Relaxed structures from a DFT study of these cases:
- an O vacancy with 2 La in place of 2 Hf beside it near the interface of amorphous HfO2 on amorphous In2O3
- an O vacancy near the interface of amorphous HfO2 on amorphous In2O3

They can include metastable forms and reference structures, such as a clean host or a free molecule. Learned potentials proposed many of the starting structures, and made any amorphous part.

A periodic cell (Hf38In52La2O157, charge +2), relaxed in r2SCAN:
249
Lattice="11 0 0 0 11 0 0 0 26.2338" pbc="T T T"
O 10.847 9.433 0.026
O 5.838 9.421 0.161
O 9.457 7.056 0.268
Hf 7.641 8.099 0.268
Hf 5.432 5.481 0.366
O 1.07 0.759 0.495
O 10.968 4.559 0.452
In 9.808 0.193 0.59
O 3.786 6.501 0.593
O 7.719 0.779 0.678
In 1.731 5.716 0.836
O 2.699 3.645 0.989
O 2.867 9.638 1.117
In 5.722 0.294 1.352
In 0.751 2.846 1.358
O 3.773 1.233 1.558
In 4.387 8.286 1.62
O 6.394 7.214 1.714
O 8.638 9.273 1.702
O 9.882 1.934 1.836
In 7.916 2.868 2.04
In 10.672 8.361 2.008
O 5.549 4.576 2.119
O 1.487 7.365 2.222
In 2.132 0.123 2.458
O 6.102 1.95 2.598
In 4.165 3.024 2.697
O 1.037 4.826 2.877
O 8.248 4.775 2.893
O 5.524 9.974 3.062
O 0.186 10.221 3.088
O 1.369 1.951 3.229
In 7.435 9.116 3.373
In 6.485 5.891 3.488
O 4.234 7.406 3.543
In 10.122 5.315 3.599
O 9.98 7.431 3.778
In 10.27 1.398 3.873
In 2.32 6.456 3.904
O 8.236 2.032 4.07
O 3.484 4.459 4.183
O 2.672 10.549 4.487
In 6.341 0.968 4.574
O 4.374 1.964 4.631
In 1.552 3.594 4.642
O 7.152 7.521 4.555
O 10.424 3.402 4.66
In 4.199 9.014 4.93
O 7.847 10.455 4.894
In 0.791 9.628 5.095
O 6.434 4.952 5.425
O 2.209 8.07 5.383
In 8.326 3.536 5.574
O 1.272 5.562 5.594
O 10.665 0.478 5.678
O 9.25 5.443 5.675
In 8.967 7.472 5.702
In 4.782 3.701 5.813
In 3.207 0.856 6.131
O 5.086 10.648 6.132
O 6.704 2.343 6.238
O 1.822 2.522 6.398
O 10.336 8.905 6.472
In 8.952 10.543 6.649
O 4.612 7.889 6.707
In 10.773 4.949 7.067
In 2.646 6.732 7.064
O 4.197 5.178 7.244
In 6.038 6.315 7.154
O 7.58 7.887 7.204
O 9.643 3.096 7.392
In 0.328 1.572 7.519
O 4.203 2.323 7.453
O 1.867 10.871 7.577
In 5.995 1.361 7.901
In 5.725 9.307 7.92
O 7.387 10.749 8.072
O 1.605 5.04 8.15
O 10.1 6.516 8.286
O 10.103 0.106 8.377
In 2.99 3.61 8.557
O 7.306 5.135 8.58
O 1.708 7.719 8.624
In 0.356 9.271 8.582
O 4.698 10.941 9.006
In 8.276 7.168 9.106
O 5.969 7.616 9.144
O 1.519 2.162 9.333
In 8.697 3.477 9.318
In 2.656 0.338 9.589
O 6.638 2.377 9.612
In 0.72 6.085 9.726
O 9.556 8.871 9.697
O 10.476 4.355 9.874
In 8.622 10.814 9.985
O 4.072 4.182 10.193
In 6.06 4.498 10.182
O 1.331 10.003 10.442
O 9.35 1.814 10.614
O 6.679 10.011 10.848
In 5.576 0.816 10.876
In 0.37 2.919 11.052
O 7.943 7.31 11.205
In 5.706 8 11.194
O 3.599 1.136 11.326
O 7.876 4.283 11.267
O 3.595 7.439 11.251
O 1.68 4.765 11.496
O 0.47 7.179 11.453
O 5.765 5.894 11.757
In 9.7 8.3 11.815
In 2.018 8.619 11.843
In 3.676 5.434 11.947
O 9.045 10.323 12.05
In 8.294 2.604 12.396
O 6.735 1.222 12.501
O 0.991 1.647 12.703
In 7.719 5.852 12.749
O 10.259 3.727 12.836
In 0.262 5.548 12.948
In 3.068 2.281 13.007
O 4.476 3.741 13.113
In 10.538 0.07 13.246
O 5.86 8.698 13.214
In 7.213 10.287 13.201
O 0.221 9.108 13.262
O 9.537 6.823 13.419
O 3.152 9.097 13.531
O 9.3 1.625 13.985
O 7.24 3.576 14.125
O 1.641 3.989 14.201
O 4.042 6.127 14.177
O 3.662 1.071 14.588
Hf 0.156 2.72 14.575
O 6.777 6.085 14.589
O 0.828 6.495 14.732
Hf 4.56 8.138 14.72
O 8.723 9.304 14.664
Hf 5.425 4.394 14.788
In 2.26 10.486 14.752
O 6.919 0.429 15.122
O 0.525 0.619 15.091
Hf 10.469 8.085 15.088
Hf 2.47 5.553 15.507
Hf 7.977 2.3 15.571
O 9.737 3.719 15.63
O 1.209 8.902 15.669
O 3.654 3.897 15.919
O 6.187 8.457 15.9
O 3.869 9.819 16.055
Hf 4.95 0.715 16.162
O 5.954 2.672 16.244
O 9.319 6.618 16.31
O 3.363 7.228 16.35
Hf 7.21 6.878 16.43
Hf 8.1 10.161 16.422
O 9.151 0.921 16.548
O 0.941 2.503 16.594
O 5.761 5.419 16.723
O 10.077 9.537 16.846
Hf 0.1 0.82 17.324
Hf 9.483 4.795 17.304
O 1.833 5.091 17.35
Hf 2.347 8.674 17.308
O 8.105 3.299 17.447
O 6.233 10.749 17.428
Hf 2.623 3.187 17.637
O 3.737 1.215 17.662
O 7.913 8.422 17.777
O 1.588 10.541 17.789
Hf 6.314 4.035 17.992
O 0.659 7.797 18.178
O 7.734 5.675 18.267
O 4.472 3.504 18.564
Hf 9.885 8.69 18.707
O 8.468 10.497 18.743
O 10.65 4.44 18.826
O 10.127 1.585 19.022
O 1.537 1.715 18.98
Hf 6.609 9.706 19.041
O 3.149 8.982 19.173
Hf 2.912 0.135 19.313
La 1.39 6.103 19.549
O 5.99 7.883 19.472
O 2.277 3.906 19.664
O 9.476 7.149 20
O 4.96 10.632 19.961
Hf 0.287 2.978 20.1
O 6.245 4.426 20.1
Hf 7.217 6.416 20.226
O 10.447 9.918 20.213
Hf 8.954 0.631 20.345
Hf 4.168 3.563 20.544
O 7.208 1.776 20.556
O 3.692 1.627 20.839
O 7.208 10.222 21.031
La 4.379 8.449 21.219
O 2.001 10.663 21.204
O 9.591 2.486 21.315
O 0.258 4.963 21.365
O 8.447 5.152 21.39
O 1.014 7.826 21.381
O 5.636 6.52 21.544
Hf 5.7 0.75 21.559
Hf 7.454 3.485 21.8
O 3.228 4.641 21.948
O 2.295 7.358 21.934
O 7.849 7.607 21.948
O 1.103 2.478 22.003
Hf 9.89 6.507 22.006
Hf 0.346 9.818 22.099
O 5.417 2.773 22.173
O 9.468 0.005 22.29
O 4.283 10.741 22.647
Hf 2.563 1.04 22.747
O 9.906 8.503 22.823
Hf 7.991 9.511 22.882
Hf 1.303 4.367 23.073
Hf 10.19 1.834 23.244
O 6.479 4.674 23.281
O 8.209 2.644 23.443
Hf 6.626 6.672 23.398
O 6.051 8.754 23.42
O 6.781 0.249 23.471
O 0.754 0.405 23.457
O 0.41 6.321 23.549
Hf 4.439 4.399 23.616
O 2.995 2.769 23.812
O 8.924 6.237 23.917
O 4.551 6.428 23.903
O 1.146 8.93 23.89
O 10.75 3.575 24.091
Hf 2.506 7.18 24.151
O 2.511 5.156 24.503
Hf 5.02 10.204 24.545
O 3.083 0.348 24.776
Hf 10.416 7.819 24.802
O 3.523 8.839 24.818
O 8.425 8.955 24.833
O 9.37 1.014 24.938
Hf 7.436 1.716 25.093
In 9.378 4.775 25.401
O 5.46 1.079 25.522
O 4.934 3.872 25.526
O 6.768 6.534 25.492
Hf 1.825 9.964 25.64
O 1.28 7.354 25.759
In 3.531 2.192 25.857
O 7.874 3.488 26.148

A periodic cell (Hf38In52La2O157), relaxed in r2SCAN:
249
Lattice="11 0 0 0 11 0 0 0 26.2338" pbc="T T T"
O 10.874 9.471 -0.002
Hf 5.328 5.461 0.169
O 5.808 9.459 0.225
Hf 7.701 8.146 0.337
O 10.945 4.572 0.441
O 9.519 7.17 0.381
O 1.096 0.801 0.48
In 9.803 0.198 0.583
O 3.752 6.521 0.644
O 7.716 0.825 0.689
In 1.698 5.751 0.841
O 2.702 3.676 0.97
O 2.847 9.657 1.111
In 0.758 2.858 1.328
In 5.726 0.344 1.365
O 3.777 1.267 1.563
In 4.375 8.306 1.566
O 8.678 9.401 1.744
O 9.898 1.949 1.816
O 6.468 7.498 1.9
In 7.936 2.878 1.994
O 5.535 4.698 2.007
In 10.66 8.398 2.001
O 1.458 7.395 2.242
In 2.134 0.15 2.432
O 6.094 2.058 2.568
In 4.188 3.106 2.644
O 8.241 4.762 2.924
O 1.029 4.852 2.864
O 0.199 10.253 3.1
O 1.365 1.975 3.22
O 5.582 10.184 3.202
In 6.489 5.928 3.431
In 7.398 9.091 3.374
O 4.21 7.505 3.524
In 10.12 5.346 3.586
O 9.938 7.455 3.77
In 10.278 1.399 3.852
In 2.33 6.5 3.897
O 8.241 2.004 4.032
O 3.489 4.508 4.154
In 6.336 0.954 4.525
O 2.673 10.582 4.485
O 4.362 1.999 4.606
O 10.418 3.418 4.643
In 1.556 3.618 4.614
O 7.115 7.513 4.621
In 4.206 9.07 4.935
O 7.859 10.426 4.918
In 0.799 9.659 5.098
O 6.432 4.956 5.379
O 2.212 8.1 5.397
In 8.319 3.547 5.51
O 1.272 5.584 5.578
O 10.672 0.504 5.678
O 9.243 5.461 5.671
In 8.962 7.499 5.698
In 4.787 3.716 5.783
In 3.203 0.898 6.113
O 6.71 2.344 6.199
O 5.075 10.689 6.176
O 1.816 2.563 6.391
O 10.35 8.918 6.479
In 8.957 10.561 6.648
O 4.62 7.917 6.698
In 10.768 4.959 7.045
In 6.056 6.341 7.089
In 2.651 6.75 7.057
O 4.206 5.204 7.212
O 7.592 7.907 7.224
O 4.208 2.352 7.438
O 9.64 3.108 7.379
In 0.325 1.592 7.511
O 1.869 10.901 7.568
In 5.992 1.364 7.863
In 5.726 9.323 7.933
O 1.6 5.052 8.136
O 7.39 10.764 8.08
O 10.098 6.511 8.29
O 10.106 0.118 8.378
In 2.985 3.624 8.539
O 7.303 5.153 8.56
O 1.705 7.723 8.62
In 0.354 9.278 8.576
O 4.692 10.964 9.008
In 8.272 7.17 9.107
O 5.955 7.625 9.142
O 1.513 2.179 9.328
In 8.69 3.482 9.305
In 2.651 0.357 9.585
O 6.624 2.395 9.58
In 0.717 6.081 9.724
O 9.558 8.877 9.698
O 10.471 4.351 9.88
In 8.618 10.82 9.986
O 4.061 4.215 10.17
In 6.05 4.518 10.155
O 1.338 10.006 10.426
O 9.334 1.823 10.609
O 6.67 10.021 10.829
In 5.572 0.834 10.861
In 0.358 2.913 11.063
O 7.939 7.317 11.2
In 5.689 8.011 11.186
O 3.594 1.164 11.319
O 7.859 4.284 11.259
O 3.577 7.441 11.253
O 0.462 7.175 11.449
O 1.673 4.763 11.497
O 5.757 5.904 11.737
In 9.696 8.304 11.818
In 2.002 8.627 11.846
In 3.672 5.435 11.956
O 9.037 10.329 12.048
In 8.288 2.611 12.404
O 6.734 1.221 12.485
O 0.972 1.635 12.71
In 7.706 5.858 12.739
O 10.246 3.729 12.84
In 3.05 2.281 13.025
In 0.26 5.547 12.957
O 4.476 3.733 13.096
O 5.846 8.705 13.193
In 7.202 10.29 13.207
In 10.508 0.043 13.302
O 0.216 9.095 13.253
O 9.527 6.818 13.412
O 3.135 9.117 13.522
O 9.296 1.624 13.992
O 7.231 3.531 14.134
O 1.633 3.978 14.195
O 4.034 6.121 14.169
O 3.659 1.063 14.587
Hf 0.144 2.718 14.588
O 6.779 6.043 14.581
O 8.741 9.325 14.644
Hf 4.534 8.143 14.719
Hf 5.422 4.366 14.791
O 0.812 6.47 14.755
In 2.254 10.483 14.785
O 6.92 0.415 15.124
O 0.522 0.62 15.113
Hf 10.444 8.064 15.11
Hf 2.474 5.543 15.528
Hf 7.981 2.277 15.596
O 9.729 3.706 15.649
O 1.183 8.89 15.664
O 6.183 8.433 15.846
O 3.647 3.87 15.894
O 3.87 9.81 16.044
Hf 4.939 0.692 16.179
O 5.955 2.653 16.252
O 9.29 6.595 16.297
O 3.355 7.245 16.324
Hf 7.191 6.855 16.435
Hf 8.087 10.13 16.438
O 9.166 0.88 16.552
O 0.939 2.519 16.597
O 5.735 5.395 16.709
O 10.037 9.427 16.861
Hf 9.471 4.795 17.336
Hf 2.284 8.624 17.333
Hf 0.116 0.847 17.362
O 1.921 5.118 17.388
O 6.215 10.703 17.423
O 8.106 3.267 17.466
O 3.726 1.201 17.66
Hf 2.616 3.208 17.655
O 7.856 8.409 17.737
O 1.59 10.526 17.76
Hf 6.314 4.017 17.991
O 7.697 5.64 18.25
O 0.658 7.709 18.211
O 4.471 3.486 18.551
O 8.426 10.473 18.738
O 10.67 4.494 18.82
Hf 9.901 8.643 18.753
O 1.519 1.704 18.976
O 10.093 1.669 18.983
Hf 6.587 9.646 19.049
O 3.112 8.943 19.171
Hf 2.913 0.095 19.311
O 5.951 7.82 19.503
O 2.285 3.902 19.679
La 1.628 6.246 19.817
O 9.104 7.211 19.921
O 4.953 10.647 19.909
Hf 0.289 3.037 20.091
O 6.238 4.391 20.102
O 10.479 10.07 20.078
Hf 8.967 0.645 20.294
Hf 7.184 6.389 20.264
Hf 4.18 3.514 20.533
O 7.208 1.761 20.551
O 3.693 1.592 20.835
O 7.15 10.171 21.047
O 0.368 7.794 21.075
O 2.015 10.6 21.19
O 9.6 2.489 21.307
O 0.292 4.961 21.343
La 4.44 8.452 21.342
O 8.48 5.143 21.397
Hf 5.696 0.728 21.534
O 5.688 6.45 21.71
Hf 7.503 3.469 21.801
O 3.253 4.572 21.942
O 1.102 2.443 21.992
Hf 9.903 6.606 21.955
O 7.875 7.603 22.038
Hf 0.337 9.642 21.952
O 2.788 7.253 22.131
O 5.438 2.766 22.17
O 9.469 10.969 22.216
Hf 2.529 0.982 22.738
O 4.301 10.729 22.655
Hf 7.983 9.514 22.924
O 9.878 8.558 22.969
Hf 1.311 4.358 23.066
Hf 10.222 1.75 23.209
O 8.248 2.598 23.431
O 6.576 4.604 23.355
O 6.78 0.241 23.469
O 0.756 0.337 23.459
O 0.415 6.293 23.526
Hf 6.727 6.614 23.508
O 6.053 8.705 23.494
Hf 4.492 4.318 23.578
O 3.011 2.713 23.796
O 1.203 8.87 23.845
O 8.953 6.25 23.99
O 10.786 3.5 24.085
Hf 2.595 7.151 24.102
O 4.738 6.244 24.258
O 2.552 5.121 24.462
Hf 5.031 10.191 24.563
O 3.091 0.308 24.766
Hf 10.462 7.789 24.834
O 9.36 0.959 24.915
O 3.568 8.803 24.865
O 8.358 9.001 24.896
Hf 7.434 1.69 25.067
In 9.406 4.673 25.311
O 5.463 1.052 25.521
O 4.94 3.74 25.492
Hf 1.827 9.922 25.581
O 6.876 6.508 25.663
In 3.487 2.148 25.843
O 1.281 7.346 25.751
O 7.905 3.456 26.111

A periodic cell (Hf38In52La2O157, charge +2), relaxed in r2SCAN:
249
Lattice="11 0 0 0 11 0 0 0 26.2338" pbc="T T T"
O 10.826 9.445 0.045
O 5.802 9.435 0.187
O 9.431 7.071 0.278
Hf 7.619 8.116 0.27
Hf 5.432 5.476 0.375
O 1.051 0.763 0.506
O 10.943 4.565 0.459
In 9.778 0.201 0.593
O 3.777 6.492 0.579
O 7.694 0.797 0.68
In 1.714 5.713 0.827
O 2.679 3.646 0.992
O 2.848 9.64 1.144
In 5.701 0.302 1.363
In 0.731 2.852 1.37
O 3.754 1.237 1.566
In 4.367 8.277 1.595
O 6.386 7.223 1.722
O 8.621 9.292 1.703
O 9.866 1.935 1.843
In 7.903 2.869 2.043
In 10.657 8.365 2.013
O 5.533 4.587 2.133
O 1.464 7.351 2.225
In 2.118 0.128 2.475
O 6.084 1.967 2.596
In 4.154 3.029 2.701
O 1.024 4.81 2.874
O 8.239 4.774 2.894
O 5.548 10.034 3.12
O 0.178 10.215 3.104
O 1.349 1.948 3.238
In 7.438 9.119 3.383
In 6.485 5.896 3.491
O 4.223 7.425 3.525
In 10.115 5.312 3.597
O 9.948 7.427 3.769
In 10.253 1.389 3.882
In 2.319 6.452 3.896
O 8.221 2.022 4.066
O 3.473 4.461 4.187
O 2.669 10.545 4.495
In 6.327 0.945 4.564
O 4.359 1.96 4.631
In 1.544 3.588 4.644
O 7.128 7.527 4.567
O 10.412 3.397 4.67
In 4.204 9.015 4.928
O 7.864 10.45 4.906
In 0.793 9.623 5.106
O 6.427 4.944 5.421
O 2.213 8.062 5.379
In 8.309 3.529 5.569
O 1.254 5.564 5.576
O 10.666 0.471 5.685
O 9.231 5.44 5.667
In 8.957 7.471 5.699
In 4.78 3.688 5.812
In 3.204 0.85 6.136
O 5.084 10.645 6.145
O 6.691 2.332 6.23
O 1.819 2.517 6.402
O 10.339 8.889 6.478
O 4.613 7.882 6.704
In 8.956 10.531 6.661
In 10.763 4.932 7.038
In 2.644 6.719 7.049
In 6.034 6.306 7.145
O 4.193 5.17 7.236
O 7.576 7.879 7.206
O 9.639 3.082 7.387
In 0.328 1.558 7.519
O 4.202 2.31 7.456
O 1.867 10.853 7.576
In 5.995 1.343 7.895
In 5.725 9.295 7.924
O 1.597 5.013 8.121
O 7.388 10.735 8.077
O 10.089 6.478 8.284
O 10.108 0.093 8.385
In 2.985 3.595 8.553
O 7.308 5.122 8.562
O 1.704 7.695 8.611
In 0.367 9.262 8.578
O 4.702 10.928 9.013
In 8.27 7.146 9.098
O 5.969 7.606 9.15
O 1.525 2.135 9.329
In 8.711 3.458 9.31
In 2.666 0.318 9.592
O 6.647 2.359 9.606
In 0.718 6.054 9.696
O 9.556 8.859 9.686
O 10.49 4.317 9.894
In 8.616 10.795 9.995
O 4.088 4.171 10.17
In 6.074 4.479 10.164
O 1.345 9.976 10.436
O 9.355 1.779 10.609
O 6.687 10.013 10.849
In 5.58 0.815 10.881
In 0.382 2.855 11.049
O 7.892 4.26 11.243
O 7.949 7.286 11.198
In 5.73 7.992 11.205
O 3.601 1.134 11.328
O 3.616 7.431 11.277
O 0.479 7.149 11.419
O 1.708 4.721 11.458
O 5.779 5.871 11.746
In 9.712 8.279 11.775
In 2.024 8.596 11.846
In 3.692 5.405 11.922
O 9.035 10.287 12.091
In 8.319 2.584 12.381
O 6.739 1.229 12.51
O 0.988 1.593 12.718
In 7.725 5.81 12.74
O 10.271 3.679 12.82
In 0.267 5.487 12.86
In 3.065 2.258 13.027
O 4.492 3.712 13.11
O 5.881 8.713 13.222
O 0.237 9.067 13.227
In 7.215 10.306 13.236
In 10.537 0.025 13.292
O 9.55 6.79 13.377
O 3.139 9.079 13.559
O 9.311 1.613 13.993
O 7.276 3.641 14.083
O 4.08 6.1 14.138
O 1.669 3.924 14.165
O 3.672 1.02 14.584
Hf 0.173 2.681 14.599
O 6.798 6.133 14.576
O 0.874 6.464 14.595
Hf 4.555 8.112 14.715
Hf 5.438 4.423 14.761
O 8.824 9.312 14.801
In 2.248 10.432 14.809
Hf 10.483 7.965 14.993
O 6.968 0.459 15.137
O 0.534 0.576 15.123
Hf 2.475 5.535 15.441
Hf 7.99 2.363 15.546
O 9.772 3.758 15.605
O 1.114 8.854 15.73
O 3.671 3.916 15.905
O 6.116 8.449 15.941
O 3.821 9.82 16.144
Hf 4.947 0.736 16.162
O 5.963 2.702 16.21
O 3.311 7.236 16.23
O 9.349 6.644 16.265
Hf 7.221 6.928 16.414
Hf 8.184 10.288 16.493
O 9.188 1.07 16.576
O 0.971 2.477 16.584
O 5.767 5.462 16.695
O 10.175 9.88 17.105
Hf 9.508 4.83 17.282
O 1.79 5.122 17.276
Hf 0.112 0.772 17.39
O 8.105 3.363 17.413
Hf 2.33 8.592 17.351
O 6.228 10.774 17.411
O 3.735 1.283 17.649
Hf 2.607 3.265 17.61
O 7.989 8.5 17.724
Hf 6.314 4.084 17.968
O 1.686 10.458 17.987
O 0.539 7.764 18.137
O 7.753 5.726 18.238
O 4.471 3.554 18.55
Hf 9.876 8.712 18.741
O 10.633 4.465 18.822
O 8.368 10.59 18.788
O 1.538 1.799 18.982
Hf 6.566 9.724 19.032
O 10.158 1.581 19.072
O 3.067 8.043 19.177
Hf 2.895 0.355 19.341
O 6.063 7.872 19.428
La 1.466 6.196 19.564
O 2.287 3.966 19.651
O 4.823 10.544 19.911
O 9.408 7.173 20.045
Hf 0.259 3.057 20.121
O 6.275 4.433 20.076
Hf 7.266 6.426 20.215
O 10.392 9.933 20.252
Hf 8.924 0.671 20.368
Hf 4.185 3.636 20.536
O 7.168 1.782 20.574
O 3.689 1.691 20.84
O 7.11 10.226 21.045
La 4.322 8.323 21.125
O 1.989 10.672 21.165
O 9.555 2.535 21.324
O 0.245 4.988 21.382
O 8.437 5.165 21.434
O 0.959 7.836 21.436
O 5.651 6.496 21.517
Hf 5.658 0.737 21.561
Hf 7.427 3.499 21.813
O 1.089 2.507 22.002
O 3.214 4.665 21.952
Hf 9.878 6.527 22.031
O 2.233 7.365 21.991
O 7.822 7.638 21.975
Hf 0.32 9.839 22.11
O 5.399 2.796 22.172
O 9.419 0.033 22.307
O 4.237 10.766 22.65
Hf 2.534 1.061 22.759
O 9.881 8.534 22.846
Hf 7.955 9.527 22.894
Hf 1.283 4.39 23.083
Hf 10.155 1.861 23.252
O 6.455 4.684 23.305
O 0.722 0.431 23.434
Hf 6.602 6.686 23.393
O 6.733 0.282 23.456
O 8.183 2.661 23.457
O 6.037 8.766 23.466
Hf 4.417 4.413 23.624
O 0.38 6.334 23.587
O 2.975 2.782 23.815
O 8.898 6.265 23.935
O 4.517 6.453 23.861
O 1.125 8.96 23.912
O 10.729 3.593 24.098
Hf 2.486 7.2 24.17
O 2.493 5.172 24.518
Hf 4.986 10.214 24.541
O 3.039 0.362 24.781
Hf 10.394 7.843 24.817
O 9.344 1.039 24.947
O 3.503 8.852 24.855
O 8.407 8.997 24.853
Hf 7.403 1.738 25.101
In 9.356 4.797 25.409
O 5.431 1.083 25.527
O 4.914 3.879 25.533
O 6.736 6.556 25.493
Hf 1.804 9.972 25.67
O 1.26 7.377 25.779
In 3.509 2.196 25.864
O 7.843 3.511 26.154

A periodic cell (Hf38In52La2O157, charge +1, net moment 1 μB), relaxed in r2SCAN:
249
Lattice="11 0 0 0 11 0 0 0 26.2338" pbc="T T T"
O 10.877 9.492 0.049
Hf 5.321 5.537 0.183
O 5.81 9.505 0.214
Hf 7.683 8.175 0.33
O 9.486 7.211 0.391
O 1.084 0.853 0.476
O 10.868 4.564 0.488
O 3.704 6.584 0.545
In 9.762 0.188 0.64
O 7.694 0.848 0.714
O 2.665 3.717 0.945
In 1.657 5.73 0.878
O 2.817 9.737 1.109
In 0.732 2.852 1.305
In 5.698 0.389 1.368
O 3.757 1.329 1.548
In 4.313 8.345 1.532
O 8.643 9.419 1.746
O 9.883 1.947 1.841
O 6.413 7.474 1.833
In 7.927 2.886 2.001
O 5.47 4.739 1.998
In 10.664 8.409 1.986
O 1.484 7.43 2.22
In 2.135 0.19 2.46
O 6.076 2.095 2.588
In 4.167 3.13 2.654
O 1.02 4.893 2.88
O 8.196 4.763 2.955
O 0.184 10.28 3.093
O 1.355 2.01 3.214
O 5.55 10.212 3.194
In 6.441 5.951 3.421
In 7.362 9.131 3.362
O 4.197 7.527 3.495
In 10.09 5.355 3.562
O 9.959 7.466 3.763
In 10.271 1.421 3.87
In 2.313 6.523 3.891
O 8.231 2.011 4.044
O 3.478 4.525 4.16
In 6.318 0.975 4.525
O 2.654 10.591 4.491
O 4.335 2.003 4.61
In 1.549 3.637 4.617
O 7.104 7.537 4.578
O 10.411 3.445 4.652
In 4.189 9.077 4.927
O 7.83 10.437 4.926
In 0.774 9.653 5.079
O 6.398 4.977 5.369
O 2.202 8.112 5.392
In 8.283 3.575 5.488
O 1.273 5.601 5.58
O 10.663 0.503 5.682
O 9.215 5.479 5.654
In 8.938 7.516 5.669
In 4.769 3.714 5.79
In 3.185 0.897 6.118
O 6.683 2.368 6.198
O 5.061 10.689 6.178
O 1.802 2.561 6.388
O 10.332 8.917 6.473
In 8.945 10.565 6.646
O 4.605 7.908 6.687
In 10.75 4.953 7.001
In 2.635 6.742 7.044
In 6.034 6.331 7.084
O 4.187 5.196 7.224
O 7.566 7.896 7.205
O 4.193 2.338 7.445
O 9.632 3.106 7.373
In 0.314 1.587 7.508
O 1.856 10.886 7.575
In 5.982 1.349 7.848
In 5.715 9.312 7.915
O 1.573 5.026 8.118
O 7.381 10.752 8.084
O 10.07 6.476 8.284
O 10.097 0.112 8.379
In 2.969 3.614 8.534
O 7.293 5.144 8.544
O 1.688 7.709 8.61
In 0.356 9.282 8.557
O 4.692 10.947 9.012
In 8.248 7.155 9.087
O 5.95 7.63 9.149
O 1.512 2.152 9.323
In 8.699 3.466 9.292
In 2.65 0.33 9.585
O 6.635 2.373 9.566
In 0.687 6.06 9.683
O 9.546 8.865 9.679
O 10.462 4.329 9.922
In 8.607 10.802 9.988
In 6.054 4.492 10.129
O 4.07 4.184 10.156
O 1.326 9.985 10.435
O 9.338 1.783 10.608
In 5.572 0.837 10.845
O 6.669 10.018 10.86
In 0.369 2.857 11.045
O 7.857 4.249 11.238
O 7.935 7.292 11.199
In 5.7 8.002 11.198
O 3.593 1.129 11.323
O 3.59 7.441 11.325
O 0.468 7.127 11.422
O 1.71 4.7 11.463
O 5.759 5.883 11.721
In 9.702 8.272 11.758
In 3.684 5.402 11.927
In 1.983 8.604 11.861
O 9.011 10.283 12.092
In 8.304 2.581 12.386
O 6.707 1.24 12.49
O 0.991 1.6 12.707
In 7.697 5.798 12.717
O 10.256 3.679 12.829
In 0.302 5.468 12.876
In 3.073 2.25 13.023
O 4.482 3.718 13.089
O 5.812 8.726 13.22
O 0.186 9.032 13.214
In 7.167 10.308 13.196
In 10.543 0.006 13.273
O 9.545 6.737 13.355
O 3.023 9.073 13.616
O 9.304 1.586 13.98
O 7.261 3.557 14.105
O 1.632 3.95 14.183
O 4.072 6.081 14.194
O 3.703 1.042 14.596
Hf 0.147 2.676 14.586
O 6.817 6.064 14.57
O 0.895 6.474 14.629
Hf 4.506 8.106 14.719
Hf 5.439 4.364 14.775
O 8.787 9.206 14.8
In 2.252 10.507 14.859
Hf 10.37 7.845 14.964
O 6.976 0.373 15.124
O 0.517 0.592 15.092
Hf 2.487 5.486 15.492
Hf 7.998 2.292 15.569
O 9.741 3.695 15.633
O 0.91 8.942 15.776
O 3.668 3.836 15.872
O 6.055 8.365 15.941
O 3.848 9.801 16.078
Hf 4.991 0.669 16.179
O 5.977 2.637 16.218
O 9.327 6.544 16.241
O 3.226 7.264 16.265
Hf 7.198 6.872 16.428
Hf 8.196 10.187 16.487
O 9.194 0.952 16.565
O 0.967 2.479 16.572
O 5.74 5.393 16.684
O 10.276 9.75 17.131
Hf 9.471 4.768 17.327
Hf 0.134 0.813 17.417
O 1.926 5.065 17.354
Hf 2.281 8.633 17.373
O 6.319 10.728 17.437
O 8.109 3.26 17.454
Hf 2.64 3.135 17.627
O 3.808 1.221 17.666
O 7.992 8.441 17.651
O 1.729 10.559 17.705
Hf 6.325 4.028 17.974
O 7.709 5.645 18.221
O 0.656 7.676 18.156
O 4.474 3.54 18.531
O 10.695 4.463 18.791
O 8.544 10.415 18.816
O 1.538 1.648 18.965
O 10.115 1.619 19.03
Hf 10.035 8.646 18.979
Hf 6.672 9.621 19.04
O 3.089 8.898 19.19
Hf 2.971 0.099 19.314
O 5.977 7.812 19.411
O 2.291 3.816 19.647
La 1.614 6.072 19.622
O 8.996 7.249 19.92
O 4.995 10.6 19.898
Hf 0.29 2.988 20.103
O 6.233 4.402 20.086
Hf 7.144 6.379 20.26
O 10.542 10.045 20.346
Hf 9.011 0.615 20.409
Hf 4.202 3.536 20.513
O 7.242 1.76 20.584
O 3.753 1.596 20.787
O 0.29 7.643 20.768
O 7.165 10.153 21.044
O 2.092 10.614 21.187
O 9.634 2.484 21.342
O 0.29 4.906 21.285
La 4.481 8.499 21.32
O 8.482 5.126 21.35
Hf 5.714 0.742 21.534
O 5.645 6.532 21.671
Hf 7.521 3.463 21.832
O 3.28 4.739 21.835
Hf 9.875 6.565 21.913
Hf 0.815 9.191 21.945
O 1.137 2.432 21.97
O 7.877 7.589 22.06
O 5.443 2.796 22.158
O 2.504 7.853 22.2
O 9.261 0.126 22.376
Hf 2.542 1.027 22.74
O 4.309 10.753 22.651
O 9.981 8.572 22.824
Hf 8.043 9.541 22.906
Hf 1.312 4.378 23.021
Hf 10.261 1.713 23.257
O 6.551 4.687 23.297
O 0.456 6.356 23.377
O 6.764 0.278 23.486
O 8.284 2.713 23.502
Hf 4.475 4.42 23.531
Hf 6.709 6.685 23.511
O 6.06 8.758 23.496
O 0.834 0.383 23.572
O 3.032 2.803 23.722
O 8.996 6.255 23.981
O 1.12 8.915 24.019
O 10.829 3.534 24.075
O 4.697 6.367 24.18
Hf 2.56 7.23 24.2
O 2.568 5.182 24.375
Hf 5.039 10.254 24.567
O 3.145 0.427 24.768
Hf 10.415 7.819 24.814
O 3.515 8.908 24.912
O 8.431 8.975 24.856
O 9.386 1.025 24.992
Hf 7.449 1.719 25.08
In 9.392 4.636 25.28
O 5.476 1.125 25.537
O 4.928 3.855 25.453
O 6.866 6.549 25.619
Hf 1.791 10.124 25.586
O 1.182 7.197 25.724
In 3.529 2.254 25.818
O 7.865 3.489 26.138
